Relaxed structures from a DFT study of NH2 adsorbed on Ru(0001), with a full layer of H in fcc hollows

They can include metastable forms and reference structures, such as a clean host or a free molecule. Learned potentials proposed many of the starting structures, and made any amorphous part.

A slab (H18NRu64), relaxed in rev-vdW-DF2 with the first 32 atoms held:
83
Lattice="10.8452 0 0 -5.4226 9.3922 0 0 0 24.1272" pbc="T T F"
Ru 0 1.565 5.027
Ru 2.711 1.565 5.027
Ru 5.423 1.565 5.027
Ru 8.134 1.565 5.027
Ru -1.356 3.914 5.027
Ru 1.356 3.914 5.027
Ru 4.066 3.914 5.027
Ru 6.779 3.914 5.027
Ru -2.711 6.262 5.027
Ru 0 6.262 5.027
Ru 2.711 6.262 5.027
Ru 5.423 6.262 5.027
Ru -4.066 8.609 5.027
Ru -1.356 8.609 5.027
Ru 1.356 8.609 5.027
Ru 4.066 8.609 5.027
Ru 1.356 0.783 7.164
Ru 4.066 0.783 7.164
Ru 6.779 0.783 7.164
Ru 9.49 0.783 7.164
Ru 0 3.131 7.164
Ru 2.711 3.131 7.164
Ru 5.423 3.131 7.164
Ru 8.134 3.131 7.164
Ru -1.356 5.479 7.164
Ru 1.356 5.479 7.164
Ru 4.066 5.479 7.164
Ru 6.779 5.479 7.164
Ru -2.711 7.827 7.164
Ru 0 7.827 7.164
Ru 2.711 7.827 7.164
Ru 5.423 7.827 7.164
Ru -0.003 1.569 9.277
Ru 2.723 1.574 9.278
Ru 5.424 1.562 9.281
Ru 8.139 1.564 9.281
Ru -1.356 3.91 9.283
Ru 1.359 3.905 9.285
Ru 4.076 3.905 9.283
Ru 6.778 3.902 9.286
Ru -2.71 6.258 9.275
Ru 0.003 6.256 9.277
Ru 2.717 6.251 9.277
Ru 5.426 6.259 9.275
Ru -4.06 8.611 9.285
Ru -1.351 8.604 9.278
Ru 1.357 8.612 9.278
Ru 4.068 8.604 9.282
Ru 1.335 0.732 11.324
Ru 6.803 0.774 11.39
Ru 9.498 0.776 11.391
Ru 5.457 3.141 11.392
Ru 8.133 3.12 11.392
Ru -1.359 5.477 11.387
Ru 1.362 5.526 11.38
Ru 4.078 5.477 11.388
Ru 6.781 5.478 11.389
Ru -2.708 7.786 11.389
Ru 0.012 7.806 11.384
Ru 2.725 7.825 11.392
Ru 5.423 7.802 11.394
Ru 4.071 0.778 11.517
Ru 0.069 3.094 11.477
Ru 2.645 3.117 11.457
H -1.339 2.354 12.431
H 4.06 2.384 12.399
H -2.691 4.686 12.435
H -0.025 4.733 12.394
H 5.42 4.684 12.444
H 2.728 4.754 12.397
H -4.056 7.027 12.448
H -1.352 7.045 12.445
H 4.078 7.039 12.445
H -2.723 9.37 12.4
H 0.015 9.376 12.419
H 2.724 9.383 12.441
H 5.419 9.39 12.436
H 6.78 2.334 12.452
H 1.363 7.043 12.452
H 4.07 0.809 13.13
N 1.373 2.811 13.103
H 1.379 1.921 13.615
H 1.371 3.574 13.786

A slab (H18NRu64), relaxed in vdW-DF2 with the first 32 atoms held:
83
Lattice="11.1785 0 0 -5.5893 9.6809 0 0 0 24.8688" pbc="T T F"
Ru 0 1.613 5.181
Ru 2.795 1.613 5.181
Ru 5.589 1.613 5.181
Ru 8.384 1.613 5.181
Ru -1.398 4.034 5.181
Ru 1.398 4.034 5.181
Ru 4.191 4.034 5.181
Ru 6.987 4.034 5.181
Ru -2.795 6.455 5.181
Ru 0 6.455 5.181
Ru 2.795 6.455 5.181
Ru 5.589 6.455 5.181
Ru -4.191 8.874 5.181
Ru -1.398 8.874 5.181
Ru 1.398 8.874 5.181
Ru 4.191 8.874 5.181
Ru 1.398 0.807 7.384
Ru 4.191 0.807 7.384
Ru 6.987 0.807 7.384
Ru 9.782 0.807 7.384
Ru 0 3.227 7.384
Ru 2.795 3.227 7.384
Ru 5.589 3.227 7.384
Ru 8.384 3.227 7.384
Ru -1.398 5.647 7.384
Ru 1.398 5.647 7.384
Ru 4.191 5.647 7.384
Ru 6.987 5.647 7.384
Ru -2.795 8.068 7.384
Ru 0 8.068 7.384
Ru 2.795 8.068 7.384
Ru 5.589 8.068 7.384
Ru -0.005 1.619 9.559
Ru 2.813 1.622 9.563
Ru 5.588 1.609 9.565
Ru 8.391 1.611 9.566
Ru -1.395 4.027 9.568
Ru 1.402 4.023 9.572
Ru 4.201 4.021 9.572
Ru 6.987 4.021 9.572
Ru 0.005 6.449 9.562
Ru 2.802 6.444 9.56
Ru -2.793 6.45 9.557
Ru 5.592 6.451 9.556
Ru -4.183 8.872 9.567
Ru -1.391 8.872 9.563
Ru 1.399 8.877 9.563
Ru 4.194 8.868 9.567
Ru 1.371 0.754 11.655
Ru 7.015 0.803 11.737
Ru 9.792 0.801 11.74
Ru 5.634 3.236 11.74
Ru 8.379 3.215 11.741
Ru 6.988 5.647 11.738
Ru -1.406 5.653 11.733
Ru 1.403 5.705 11.722
Ru 4.206 5.65 11.736
Ru -2.789 8.017 11.736
Ru 0.01 8.04 11.73
Ru 5.589 8.041 11.744
Ru 2.809 8.065 11.743
Ru 0.075 3.185 11.846
Ru 2.716 3.214 11.819
Ru 4.194 0.801 11.929
H 4.187 2.474 12.716
H -0.037 4.87 12.709
H 2.817 4.899 12.715
H -2.825 9.654 12.714
H 0.022 9.66 12.739
H -1.382 2.435 12.762
H 6.993 2.405 12.787
H -2.781 4.832 12.759
H 5.586 4.832 12.769
H 6.991 7.246 12.777
H -1.394 7.26 12.779
H 1.404 7.264 12.784
H 4.202 7.26 12.777
H 2.808 9.672 12.767
H 5.586 9.672 12.762
H 4.184 0.828 13.549
N 1.416 2.918 13.518
H 1.429 2.042 14.04
H 1.412 3.682 14.19

A slab (H18NRu64), relaxed in RPBE with the first 32 atoms held:
83
Lattice="10.939 0 0 -5.4695 9.4735 0 0 0 24.336" pbc="T T F"
Ru 0 1.579 5.07
Ru 2.735 1.579 5.07
Ru 5.47 1.579 5.07
Ru 8.204 1.579 5.07
Ru -1.368 3.947 5.07
Ru 1.368 3.947 5.07
Ru 4.102 3.947 5.07
Ru 6.837 3.947 5.07
Ru -2.735 6.316 5.07
Ru 0 6.316 5.07
Ru 2.735 6.316 5.07
Ru 5.469 6.316 5.07
Ru -4.102 8.684 5.07
Ru -1.368 8.684 5.07
Ru 1.368 8.684 5.07
Ru 4.102 8.684 5.07
Ru 1.368 0.79 7.226
Ru 4.102 0.79 7.226
Ru 6.837 0.79 7.226
Ru 9.572 0.79 7.226
Ru 0 3.158 7.226
Ru 2.735 3.158 7.226
Ru 5.469 3.158 7.226
Ru 8.204 3.158 7.226
Ru -1.368 5.526 7.226
Ru 1.368 5.526 7.226
Ru 4.102 5.526 7.226
Ru 6.837 5.526 7.226
Ru -2.735 7.895 7.226
Ru 0 7.895 7.226
Ru 2.735 7.895 7.226
Ru 5.47 7.895 7.226
Ru -0.003 1.583 9.356
Ru 2.745 1.589 9.355
Ru 5.471 1.576 9.357
Ru 8.209 1.578 9.359
Ru -1.367 3.943 9.36
Ru 1.371 3.938 9.365
Ru 4.11 3.938 9.362
Ru 6.835 3.936 9.366
Ru -2.734 6.313 9.353
Ru 0.003 6.312 9.356
Ru 2.74 6.307 9.354
Ru 5.472 6.314 9.352
Ru -4.095 8.686 9.362
Ru -1.363 8.679 9.354
Ru 1.368 8.688 9.356
Ru 4.103 8.679 9.359
Ru 1.345 0.735 11.417
Ru 6.862 0.782 11.487
Ru 9.58 0.785 11.488
Ru 8.2 3.148 11.489
Ru 5.505 3.169 11.489
Ru -1.373 5.528 11.483
Ru 4.113 5.527 11.484
Ru 6.839 5.526 11.487
Ru 1.373 5.579 11.474
Ru -2.733 7.852 11.485
Ru 0.011 7.873 11.48
Ru 2.747 7.894 11.49
Ru 5.469 7.87 11.491
Ru 4.105 0.785 11.629
Ru 0.071 3.123 11.585
Ru 2.664 3.148 11.565
H -1.351 2.377 12.513
H 4.093 2.393 12.488
H 6.841 2.356 12.531
H -2.718 4.728 12.514
H 5.467 4.727 12.522
H -0.03 4.771 12.472
H 2.753 4.793 12.476
H -4.094 7.09 12.528
H -1.364 7.102 12.524
H 1.374 7.108 12.533
H 4.111 7.1 12.525
H -2.737 9.457 12.485
H 0.002 9.464 12.505
H 2.747 9.466 12.521
H 5.464 9.467 12.514
H 4.107 0.812 13.235
N 1.383 2.855 13.228
H 1.392 1.974 13.747
H 1.378 3.62 13.904

A slab (H18NRu64), relaxed in rev-vdW-DF2 with the first 32 atoms held:
83
Lattice="10.8452 0 0 -5.4226 9.3922 0 0 0 24.1272" pbc="T T F"
Ru 0 1.565 5.027
Ru 2.711 1.565 5.027
Ru 5.423 1.565 5.027
Ru 8.134 1.565 5.027
Ru -1.356 3.914 5.027
Ru 1.356 3.914 5.027
Ru 4.066 3.914 5.027
Ru 6.779 3.914 5.027
Ru -2.711 6.262 5.027
Ru 0 6.262 5.027
Ru 2.711 6.262 5.027
Ru 5.423 6.262 5.027
Ru -4.066 8.609 5.027
Ru -1.356 8.609 5.027
Ru 1.356 8.609 5.027
Ru 4.066 8.609 5.027
Ru 1.356 0.783 7.164
Ru 4.066 0.783 7.164
Ru 6.779 0.783 7.164
Ru 9.49 0.783 7.164
Ru 0 3.131 7.164
Ru 2.711 3.131 7.164
Ru 5.423 3.131 7.164
Ru 8.134 3.131 7.164
Ru -1.356 5.479 7.164
Ru 1.356 5.479 7.164
Ru 4.066 5.479 7.164
Ru 6.779 5.479 7.164
Ru -2.711 7.827 7.164
Ru 0 7.827 7.164
Ru 2.711 7.827 7.164
Ru 5.423 7.827 7.164
Ru 0.007 1.559 9.284
Ru 2.714 1.558 9.286
Ru 5.426 1.562 9.275
Ru 8.139 1.562 9.276
Ru -1.349 3.907 9.289
Ru 1.361 3.911 9.27
Ru 4.068 3.908 9.288
Ru 6.783 3.913 9.286
Ru -2.707 6.262 9.276
Ru 0.002 6.262 9.277
Ru 2.719 6.262 9.279
Ru 5.425 6.26 9.277
Ru -4.061 8.615 9.305
Ru -1.351 8.607 9.281
Ru 1.36 8.606 9.279
Ru 4.076 8.608 9.28
Ru 4.082 0.784 11.388
Ru 6.782 0.787 11.392
Ru 9.488 0.783 11.39
Ru 0.008 3.136 11.356
Ru 2.716 3.141 11.357
Ru 5.429 3.131 11.392
Ru 8.14 3.135 11.393
Ru -1.359 5.482 11.393
Ru 1.363 5.456 11.391
Ru 4.078 5.486 11.396
Ru 6.782 5.477 11.391
Ru -2.698 7.808 11.396
Ru 0.01 7.825 11.396
Ru 2.714 7.82 11.395
Ru 5.422 7.81 11.399
Ru 1.361 0.847 11.479
H 5.436 0 12.439
H 8.133 0.004 12.431
H -1.322 2.33 12.439
H 4.044 2.33 12.439
H 6.79 2.343 12.442
H -2.704 4.689 12.445
H 0.018 4.679 12.433
H 2.703 4.678 12.442
H 5.431 4.689 12.441
H -1.335 7.038 12.45
H 1.363 7.037 12.432
H -2.616 9.323 12.387
H 5.325 9.316 12.396
H 4.066 7.039 12.451
H -4.061 7.08 12.452
N 1.361 1.284 13.711
H 0.526 1.815 13.979
H 2.192 1.821 13.978
H 1.365 0.397 14.227

A slab (H18NRu64), relaxed in vdW-DF2 with the first 32 atoms held:
83
Lattice="11.1785 0 0 -5.5893 9.6809 0 0 0 24.8688" pbc="T T F"
Ru 0 1.613 5.181
Ru 2.795 1.613 5.181
Ru 5.589 1.613 5.181
Ru 8.384 1.613 5.181
Ru -1.398 4.034 5.181
Ru 1.398 4.034 5.181
Ru 4.191 4.034 5.181
Ru 6.987 4.034 5.181
Ru -2.795 6.455 5.181
Ru 0 6.455 5.181
Ru 2.795 6.455 5.181
Ru 5.589 6.455 5.181
Ru -4.191 8.874 5.181
Ru -1.398 8.874 5.181
Ru 1.398 8.874 5.181
Ru 4.191 8.874 5.181
Ru 1.398 0.807 7.384
Ru 4.191 0.807 7.384
Ru 6.987 0.807 7.384
Ru 9.782 0.807 7.384
Ru 0 3.227 7.384
Ru 2.795 3.227 7.384
Ru 5.589 3.227 7.384
Ru 8.384 3.227 7.384
Ru -1.398 5.647 7.384
Ru 1.398 5.647 7.384
Ru 4.191 5.647 7.384
Ru 6.987 5.647 7.384
Ru -2.795 8.068 7.384
Ru 0 8.068 7.384
Ru 2.795 8.068 7.384
Ru 5.589 8.068 7.384
Ru 0.008 1.605 9.569
Ru 2.797 1.605 9.571
Ru 5.593 1.61 9.56
Ru 8.389 1.611 9.56
Ru -1.39 4.028 9.577
Ru 1.404 4.031 9.552
Ru 4.193 4.029 9.575
Ru 6.992 4.032 9.569
Ru -2.79 6.454 9.56
Ru 0.003 6.455 9.562
Ru 2.803 6.454 9.563
Ru 5.592 6.453 9.561
Ru -4.186 8.884 9.597
Ru -1.393 8.871 9.566
Ru 1.401 8.87 9.566
Ru 4.202 8.872 9.565
Ru 4.209 0.812 11.736
Ru 6.989 0.813 11.745
Ru 9.777 0.811 11.738
Ru 0.014 3.229 11.7
Ru 2.792 3.235 11.702
Ru 5.597 3.224 11.744
Ru 8.388 3.229 11.746
Ru 1.404 5.622 11.74
Ru 6.99 5.648 11.741
Ru -1.402 5.654 11.744
Ru 4.203 5.658 11.749
Ru -2.777 8.038 11.746
Ru 0.008 8.066 11.748
Ru 2.8 8.06 11.746
Ru 1.402 0.89 11.844
Ru 5.585 8.042 11.751
H -2.72 9.617 12.699
H 5.506 9.611 12.711
H 5.6 0 12.769
H 8.379 0.004 12.759
H -1.362 2.407 12.768
H 4.165 2.408 12.767
H 6.995 2.417 12.777
H -2.791 4.833 12.772
H 0.013 4.823 12.758
H 2.788 4.824 12.768
H 5.594 4.833 12.767
H -4.186 7.296 12.783
H -1.375 7.255 12.789
H 1.402 7.253 12.756
H 4.184 7.256 12.79
N 1.401 1.315 14.188
H 0.568 1.827 14.475
H 2.221 1.848 14.474
H 1.413 0.422 14.678

A slab (H18NRu64), relaxed in RPBE with the first 32 atoms held:
83
Lattice="10.939 0 0 -5.4695 9.4735 0 0 0 24.336" pbc="T T F"
Ru 0 1.579 5.07
Ru 2.735 1.579 5.07
Ru 5.47 1.579 5.07
Ru 8.204 1.579 5.07
Ru -1.368 3.947 5.07
Ru 1.368 3.947 5.07
Ru 4.102 3.947 5.07
Ru 6.837 3.947 5.07
Ru -2.735 6.316 5.07
Ru 0 6.316 5.07
Ru 2.735 6.316 5.07
Ru 5.469 6.316 5.07
Ru -4.102 8.684 5.07
Ru -1.368 8.684 5.07
Ru 1.368 8.684 5.07
Ru 4.102 8.684 5.07
Ru 1.368 0.79 7.226
Ru 4.102 0.79 7.226
Ru 6.837 0.79 7.226
Ru 9.572 0.79 7.226
Ru 0 3.158 7.226
Ru 2.735 3.158 7.226
Ru 5.469 3.158 7.226
Ru 8.204 3.158 7.226
Ru -1.368 5.526 7.226
Ru 1.368 5.526 7.226
Ru 4.102 5.526 7.226
Ru 6.837 5.526 7.226
Ru -2.735 7.895 7.226
Ru 0 7.895 7.226
Ru 2.735 7.895 7.226
Ru 5.47 7.895 7.226
Ru 1.373 3.944 9.348
Ru 0.008 1.572 9.364
Ru 2.736 1.571 9.366
Ru 5.473 1.576 9.353
Ru 8.209 1.576 9.353
Ru -1.361 3.941 9.368
Ru 4.103 3.942 9.367
Ru 6.842 3.946 9.362
Ru -2.731 6.316 9.354
Ru 0.002 6.316 9.355
Ru 2.742 6.316 9.356
Ru 5.472 6.314 9.355
Ru -4.096 8.692 9.386
Ru -1.364 8.682 9.358
Ru 1.371 8.68 9.357
Ru 4.111 8.683 9.357
Ru 4.117 0.792 11.484
Ru 6.84 0.793 11.49
Ru 9.569 0.79 11.486
Ru 0.007 3.163 11.451
Ru 2.739 3.169 11.453
Ru 5.476 3.158 11.49
Ru 8.209 3.162 11.491
Ru -1.371 5.53 11.491
Ru 1.374 5.502 11.489
Ru 4.112 5.533 11.495
Ru 6.841 5.524 11.489
Ru -2.72 7.874 11.493
Ru 0.009 7.894 11.494
Ru 2.738 7.888 11.492
Ru 5.467 7.876 11.496
Ru 1.373 0.854 11.592
H 5.482 0 12.52
H 8.203 0.004 12.511
H -1.339 2.352 12.517
H 4.084 2.353 12.517
H 6.847 2.364 12.522
H -2.729 4.73 12.525
H 0.017 4.724 12.514
H 2.726 4.723 12.523
H 5.476 4.73 12.521
H -4.096 7.136 12.53
H -1.348 7.1 12.531
H 1.374 7.097 12.511
H 4.1 7.101 12.533
H -2.65 9.41 12.467
H 5.383 9.406 12.475
N 1.372 1.266 13.903
H 0.529 1.768 14.187
H 2.186 1.816 14.182
H 1.399 0.374 14.403
